Relaxed structures from a DFT study of gaseous Si(SiCl3)Cl2; name: dichloro(trichlorosilyl)silicon

They can include metastable forms and fragments. An ion may have rearranged or come apart. Learned potentials proposed many of the starting structures.

The neutral form of Si(SiCl3)Cl2 (5 Cl and 2 Si atoms, doublet), relaxed in ωB97X-D3(BJ):
7
pbc="F F F"
Si 0.599 -0.536 -1.229
Cl 0.366 1.152 1.934
Si -0.725 0.137 0.556
Cl -2.205 1.336 -0.146
Cl -1.538 -1.509 1.421
Cl 1.417 1.146 -2.056
Cl 2.085 -1.724 -0.48

The cation of Si(SiCl3)Cl2 (5 Cl and 2 Si atoms, charge +1, singlet), relaxed in ωB97X-D3(BJ):
7
pbc="F F F"
Si 0.767 -0.335 -0.938
Cl 0.532 1.187 2.074
Si -0.708 0.279 0.796
Cl -2.044 1.492 -0.047
Cl -1.453 -1.442 1.468
Cl 1.01 0.754 -2.553
Cl 1.896 -1.935 -0.798

The anion of Si(SiCl3)Cl2 (5 Cl and 2 Si atoms, charge -1, singlet), relaxed in ωB97X-D3(BJ):
7
pbc="F F F"
Si 0.16 -0.238 -1.723
Cl 0.102 2.462 0.794
Si 0.323 0.403 0.548
Cl 2.214 0.014 1.339
Cl -0.982 -0.413 1.935
Cl 0.172 -2.346 -1.172
Cl -1.989 0.119 -1.72
